Relaxed surfaces of BaCs2Ga4Zn4Sb8O32 (P-4)

Miller indices refer to the conventional cell with roughly a = 10.3 Å, c = 6.2 Å. A slab's termination, or an adsorbate's site, needn't be the most stable one. Unless it was free, the lattice is the bulk crystal's, which may come from another functional.

A (100) slab with H2O added as an adsorbate (Ba2Cs4Ga8H2O65Sb16Zn8), relaxed in r2SCAN with the first 70 atoms held:
105
Lattice="10.2921 0 0 0 12.4049 0 0 0 26.6721" pbc="T T F"
Cs 5.275 1.675 7.121
Cs 5.275 7.884 7.127
O 8.416 1.621 7.39
O 8.615 4.69 7.384
O 8.416 7.824 7.39
O 8.615 10.893 7.385
O 0.403 0.129 8.4
O 0.411 3.076 8.382
O 0.403 6.332 8.4
O 0.411 9.279 8.382
Sb 8.712 0.059 8.572
O 2.941 0.169 8.621
Sb 8.752 3.15 8.633
Zn 1.537 4.711 8.586
Sb 8.711 6.261 8.571
O 2.941 6.373 8.621
Sb 8.752 9.353 8.634
Zn 1.539 10.914 8.585
Ga 1.548 1.603 8.748
O 2.913 3.068 8.665
Ga 1.548 7.806 8.748
O 2.913 9.271 8.666
O 6.856 3.228 9.149
O 6.815 6.191 9.127
O 6.815 12.393 9.128
O 6.857 9.431 9.151
O 8.922 1.565 9.972
O 8.908 4.748 10
O 8.922 7.767 9.972
O 8.907 10.951 10.001
O 4.687 4.7 10.297
O 4.687 10.903 10.298
O 4.637 1.633 10.405
Ga 6.715 4.716 10.396
O 4.637 7.836 10.405
Ga 6.716 10.919 10.397
Sb 3.441 0.052 10.527
Zn 6.745 1.609 10.49
Sb 3.441 6.255 10.527
Zn 6.746 7.812 10.491
Sb 3.364 3.179 10.576
O 2.052 4.754 10.612
Sb 3.364 9.382 10.577
O 2.052 10.956 10.614
O 1.992 1.574 10.676
O 1.992 7.777 10.676
O 6.787 3.246 11.695
O 6.811 6.185 11.714
O 6.788 9.448 11.696
O 6.812 12.388 11.715
Ba 0 6.189 12.084
Ba 0 12.391 12.088
O 3.504 3.246 12.476
O 3.48 6.185 12.457
O 3.505 9.448 12.477
O 3.481 12.387 12.458
O 8.301 1.575 13.496
O 8.301 7.776 13.497
Sb 6.851 0.053 13.645
Sb 6.928 3.179 13.595
O 8.24 4.754 13.558
Sb 6.851 6.255 13.645
Sb 6.928 9.381 13.596
O 8.24 10.956 13.56
Zn 3.546 1.609 13.681
Zn 3.547 7.812 13.682
O 5.655 1.634 13.767
Ga 3.576 4.717 13.775
O 5.655 7.835 13.767
Ga 3.577 10.919 13.776
O 5.603 4.697 13.87
O 5.603 10.907 13.872
O 1.378 1.565 14.204
O 1.398 4.74 14.165
O 1.386 7.767 14.19
O 1.397 10.957 14.163
O 3.441 3.229 15.028
O 3.436 9.429 15.029
O 3.478 6.193 15.052
O 3.482 12.392 15.051
Ga 8.747 1.604 15.421
Sb 1.546 3.15 15.541
O 7.383 3.066 15.507
Ga 8.668 7.802 15.541
O 7.357 9.292 15.509
Sb 1.536 9.356 15.516
Sb 1.586 0.059 15.604
O 7.355 0.172 15.552
Zn 8.754 4.698 15.563
Sb 1.578 6.258 15.583
O 7.326 6.346 15.552
Zn 8.751 10.926 15.566
O 9.89 6.311 15.745
O 9.894 0.134 15.771
O 9.887 3.073 15.791
O 9.882 9.302 15.761
O 1.88 1.621 16.788
O 1.672 4.696 16.788
O 1.815 7.824 16.786
O 1.67 10.887 16.785
Cs 5.024 1.676 17.041
Cs 5.047 7.876 17.051
O 8.752 7.83 17.73
H 9.375 8.575 17.733
H 9.338 7.058 17.789

A (100) slab with H2O added as an adsorbate (Ba2Cs4Ga8H2O65Sb16Zn8), relaxed in r2SCAN with the first 70 atoms held:
105
Lattice="10.2921 0 0 0 12.4049 0 0 0 26.6721" pbc="T T F"
Cs 5.275 1.675 7.121
Cs 5.275 7.884 7.127
O 8.416 1.621 7.39
O 8.615 4.69 7.384
O 8.416 7.824 7.39
O 8.615 10.893 7.385
O 0.403 0.129 8.4
O 0.411 3.076 8.382
O 0.403 6.332 8.4
O 0.411 9.279 8.382
Sb 8.712 0.059 8.572
O 2.941 0.169 8.621
Sb 8.752 3.15 8.633
Zn 1.537 4.711 8.586
Sb 8.711 6.261 8.571
O 2.941 6.373 8.621
Sb 8.752 9.353 8.634
Zn 1.539 10.914 8.585
Ga 1.548 1.603 8.748
O 2.913 3.068 8.665
Ga 1.548 7.806 8.748
O 2.913 9.271 8.666
O 6.856 3.228 9.149
O 6.815 6.191 9.127
O 6.815 12.393 9.128
O 6.857 9.431 9.151
O 8.922 1.565 9.972
O 8.908 4.748 10
O 8.922 7.767 9.972
O 8.907 10.951 10.001
O 4.687 4.7 10.297
O 4.687 10.903 10.298
O 4.637 1.633 10.405
Ga 6.715 4.716 10.396
O 4.637 7.836 10.405
Ga 6.716 10.919 10.397
Sb 3.441 0.052 10.527
Zn 6.745 1.609 10.49
Sb 3.441 6.255 10.527
Zn 6.746 7.812 10.491
Sb 3.364 3.179 10.576
O 2.052 4.754 10.612
Sb 3.364 9.382 10.577
O 2.052 10.956 10.614
O 1.992 1.574 10.676
O 1.992 7.777 10.676
O 6.787 3.246 11.695
O 6.811 6.185 11.714
O 6.788 9.448 11.696
O 6.812 12.388 11.715
Ba 0 6.189 12.084
Ba 0 12.391 12.088
O 3.504 3.246 12.476
O 3.48 6.185 12.457
O 3.505 9.448 12.477
O 3.481 12.387 12.458
O 8.301 1.575 13.496
O 8.301 7.776 13.497
Sb 6.851 0.053 13.645
Sb 6.928 3.179 13.595
O 8.24 4.754 13.558
Sb 6.851 6.255 13.645
Sb 6.928 9.381 13.596
O 8.24 10.956 13.56
Zn 3.546 1.609 13.681
Zn 3.547 7.812 13.682
O 5.655 1.634 13.767
Ga 3.576 4.717 13.775
O 5.655 7.835 13.767
Ga 3.577 10.919 13.776
O 5.603 4.701 13.888
O 5.605 10.903 13.873
O 1.371 1.569 14.196
O 1.376 4.748 14.182
O 1.37 7.763 14.195
O 1.382 10.951 14.171
O 3.435 3.235 15.024
O 3.477 6.183 15.048
O 3.432 9.428 15.02
O 3.474 12.395 15.042
Ga 8.741 1.605 15.427
Ga 8.739 7.805 15.428
Sb 1.536 3.144 15.532
O 7.379 3.07 15.505
O 7.381 9.271 15.506
Sb 1.54 9.356 15.539
Sb 1.581 0.058 15.602
O 7.356 0.169 15.55
Zn 8.736 4.712 15.599
Sb 1.574 6.27 15.595
O 7.349 6.369 15.551
Zn 8.753 10.915 15.588
O 9.891 0.133 15.768
O 9.881 3.083 15.796
O 9.887 6.328 15.78
O 9.882 9.278 15.786
H 4.68 4.808 16.63
O 1.873 1.624 16.779
O 1.706 4.692 16.794
O 1.872 7.824 16.779
O 1.677 10.894 16.788
Cs 5.027 1.642 17.133
Cs 5.016 7.909 17.142
H 3.478 4.719 17.513
O 4.453 4.756 17.568
